Relaxed crystal structures

NaClO4 (I-42m), relaxed in r2SCAN:
{"group": "I-42m", "cell": {"a": 4.971, "c": 6.354}, "sites": [["Na", "2a", 0, 0, 0], ["Cl", "2b", 0, 0, 0.5], ["O", "8i", 0.1673, 0.1673, 0.3668]]}

NaNO3 (P-1), relaxed in r2SCAN:
{"group": "P-1", "cell": {"a": 5.328, "b": 5.196, "c": 6.332, "alpha": 76.79, "beta": 100.62, "gamma": 54.5}, "sites": [["Na", "2i", 0.8845, 0.8867, 0.2501], ["N", "2i", 0.195, 0.1951, 0.2503], ["O", "2i", 0.3391, 0.3182, 0.2554], ["O", "2i", 0.9678, 0.2959, 0.3271], ["O", "2i", 0.276, 0.9732, 0.1682]]}

NaNO3 (C2221), relaxed in r2SCAN:
{"group": "C222_1", "cell": {"a": 4.885, "b": 8.719, "c": 6.092}, "sites": [["Na", "4b", 0, 0.903, 0.25], ["N", "4b", 0, 0.2372, 0.25], ["O", "4b", 0, 0.3796, 0.25], ["O", "8c", 0.8382, 0.164, 0.3721]]}

NaNO2 (C2/c), relaxed in r2SCAN:
{"group": "C2/c", "cell": {"a": 6.529, "b": 5.541, "c": 6.281, "beta": 114.33}, "sites": [["Na", "4e", 0, 0.8099, 0.25], ["N", "4e", 0, 0.3447, 0.25], ["O", "8f", 0.1129, 0.2216, 0.1687]]}
